Relaxed surfaces of Na2MgAg3Te4 (P-3m1)

Miller indices refer to the conventional cell with roughly a = 9.0 Å, c = 7.7 Å. A slab's termination, or an adsorbate's site, needn't be the most stable one. Unless it was free, the lattice is the bulk crystal's, which may come from another functional.

A (02-21) slab (18 Ag, 6 Mg, 12 Na and 24 Te atoms), relaxed in r2SCAN:
60
Lattice="9.0221 0 0 4.511 17.6117 0 0 0 23.8172" pbc="T T F"
Te 4.511 3.957 7.895
Te 6.764 12.883 7.868
Te 11.28 12.883 7.868
Mg 9.022 14.396 8.021
Te 9.022 4.276 8.114
Ag 2.425 5.678 8.161
Ag 6.597 5.678 8.161
Na 2.203 1.762 8.359
Na 6.819 1.762 8.359
Na 4.511 10.603 8.377
Ag 4.511 14.382 8.386
Na 9.022 10.668 8.53
Te 9.022 17.048 8.6
Te 4.511 17.142 8.632
Te 2.176 8.355 8.668
Te 6.846 8.355 8.668
Mg 9.022 6.799 9.536
Ag 4.511 7.122 9.547
Ag 6.729 15.742 9.581
Ag 11.315 15.742 9.581
Mg 4.511 3.863 10.7
Ag 6.686 12.881 10.694
Ag 11.359 12.881 10.694
Ag 9.022 3.953 10.938
Te 2.272 2.341 11.488
Te 6.75 2.341 11.488
Te 4.511 11.155 11.504
Te 9.022 11.388 11.622
Na 0 0 11.909
Na 4.511 0 11.909
Na 2.256 8.806 11.909
Na 6.767 8.806 11.909
Te 4.511 6.223 12.195
Te 9.022 6.457 12.313
Te 6.783 15.27 12.329
Te 11.261 15.27 12.329
Ag 4.511 13.659 12.879
Ag 2.175 4.73 13.123
Ag 6.848 4.73 13.123
Mg 9.022 13.749 13.117
Ag 2.218 1.869 14.236
Ag 6.804 1.869 14.236
Ag 9.022 10.49 14.27
Mg 4.511 10.813 14.281
Te 6.687 9.257 15.149
Te 11.357 9.257 15.149
Te 9.022 0.47 15.185
Te 4.511 0.563 15.217
Na 4.511 6.944 15.288
Ag 9.022 3.23 15.432
Na 9.022 7.009 15.44
Na 6.714 15.85 15.458
Na 11.33 15.85 15.458
Ag 6.936 11.933 15.656
Ag 11.108 11.933 15.656
Te 4.511 13.335 15.704
Mg 4.511 3.216 15.796
Te 2.253 4.729 15.949
Te 6.769 4.729 15.949
Te 9.022 13.654 15.923

A (01-11) slab (12 Ag, 4 Mg, 8 Na and 16 Te atoms), relaxed in r2SCAN:
40
Lattice="9.0221 0 0 4.511 11.1054 0 0 0 25.9248" pbc="T T F"
Na 6.979 3.143 7.655
Te 4.508 4.953 7.661
Te 9.048 5.34 7.877
Ag 6.565 6.566 8.409
Ag 11.493 6.581 8.38
Te 11.192 9.01 9.639
Te 6.84 8.979 9.709
Mg 9.031 7.258 9.989
Ag 4.495 7.57 10.115
Mg 4.473 3.965 10.278
Na 4.513 11.098 10.317
Ag 9.014 4.054 10.403
Na 4.478 0.04 10.455
Te 2.211 2.295 10.561
Te 6.741 2.259 10.578
Te 4.478 5.883 12.349
Te 9.024 6.065 12.517
Ag 6.83 4.29 12.605
Ag 2.151 4.231 12.669
Na 11.268 8.381 12.938
Na 6.757 8.332 12.986
Ag 6.83 1.318 13.319
Ag 2.151 1.377 13.256
Te 4.513 10.648 13.408
Te 8.989 10.831 13.576
Te 6.741 3.349 15.347
Te 2.211 3.313 15.363
Ag 9.014 1.554 15.521
Na 4.478 5.568 15.47
Mg 4.473 1.643 15.647
Na 9.024 5.616 15.608
Ag 9.006 9.143 15.81
Mg 4.52 9.456 15.936
Te 11.351 7.735 16.216
Te 6.681 7.704 16.286
Ag 6.982 10.133 17.545
Ag 11.076 10.148 17.515
Te 9.048 0.268 18.048
Te 4.508 0.655 18.263
Na 6.979 2.465 18.27

A (10-10) slab (12 Ag, 4 Mg, 8 Na and 16 Te atoms), relaxed in r2SCAN with the first 18 atoms held:
40
Lattice="7.8918 0 0 0 9.0221 0 0 0 30.4467" pbc="T T F"
Mg 3.013 0 12.619
Te 5.832 0 12.619
Te 5.976 4.511 12.607
Ag 3.104 4.511 12.667
Te 1.916 2.245 13.915
Ag 4.787 2.298 13.945
Ag 4.787 6.724 13.945
Te 1.916 6.777 13.915
Na 0 0 15.223
Na 0 4.511 15.223
Te 5.976 2.245 16.532
Ag 3.104 2.298 16.501
Ag 3.104 6.724 16.501
Te 5.976 6.777 16.532
Te 2.06 0 17.828
Mg 4.879 0 17.828
Te 1.916 4.511 17.84
Ag 4.787 4.511 17.779
Na 0.134 4.511 7.673
Te 6.066 2.312 8.481
Te 6.066 6.71 8.481
Ag 3.486 2.12 9.363
Ag 3.486 6.902 9.363
Ag 5.346 0 9.836
Te 2.178 4.511 9.944
Mg 5.102 4.511 9.944
Te 1.929 0 10.019
Na 7.838 2.228 11.215
Na 7.838 6.794 11.215
Na 0.051 2.297 19.25
Na 0.051 6.725 19.25
Te 5.966 0 20.429
Mg 2.826 4.511 20.478
Te 5.745 4.511 20.47
Ag 2.595 0 20.626
Ag 4.426 2.151 21.088
Ag 4.426 6.871 21.088
Te 1.84 2.355 21.953
Te 1.84 6.667 21.953
Na 0.089 0 22.744

A (20-21) slab (18 Ag, 6 Mg, 12 Na and 24 Te atoms), relaxed in r2SCAN with the first 20 atoms held:
60
Lattice="9.0221 0 0 -4.511 17.6117 0 0 0 24.8118" pbc="T T F"
Te 2.266 8.21 10.927
Te 6.756 8.21 10.927
Te 0 17.023 10.911
Te 4.511 17.147 10.985
Ag 4.511 1.958 12.239
Mg 0 2.062 12.236
Ag -2.213 10.796 12.174
Ag 2.213 10.796 12.174
Na 2.256 5.339 12.406
Na 6.767 5.339 12.406
Na 0 14.145 12.406
Na 4.511 14.145 12.406
Mg 4.511 8.617 12.575
Ag 0 8.721 12.573
Ag -2.213 17.494 12.638
Ag 2.213 17.494 12.638
Te 4.511 11.144 13.826
Te 2.245 2.469 13.884
Te 6.777 2.469 13.884
Te 0 11.267 13.901
Te 0 9.878 7.039
Te 2.336 1 7.21
Te 6.686 1 7.21
Te 4.511 9.898 7.172
Ag 0 1.185 8.632
Ag -2.19 9.863 8.678
Ag 2.19 9.863 8.678
Mg 4.511 1.358 8.929
Na 4.511 7.199 8.921
Na 0 7.27 8.942
Na -2.277 15.994 9.031
Na 2.277 15.994 9.031
Ag 2.138 2.988 9.091
Ag 6.884 2.988 9.091
Ag 0 11.67 9.135
Mg 4.511 11.823 9.138
Te 4.511 4.06 10.133
Te -2.24 12.969 10.193
Te 2.24 12.969 10.193
Te 0 4.2 10.318
Te 4.511 6.479 14.494
Te -2.24 15.322 14.618
Te 2.24 15.322 14.618
Te 0 6.619 14.679
Ag 2.373 7.691 15.721
Ag 6.649 7.691 15.721
Mg 4.511 16.467 15.674
Ag 0 16.62 15.677
Na -2.277 12.297 15.781
Na 2.277 12.297 15.781
Na 4.511 3.409 15.87
Na 0 3.48 15.891
Mg 0 9.321 15.883
Ag 2.321 0.816 16.134
Ag 6.701 0.816 16.134
Ag 4.511 9.494 16.18
Te 0 0.781 17.64
Te -2.175 9.679 17.602
Te 2.175 9.679 17.602
Te 4.511 0.801 17.772
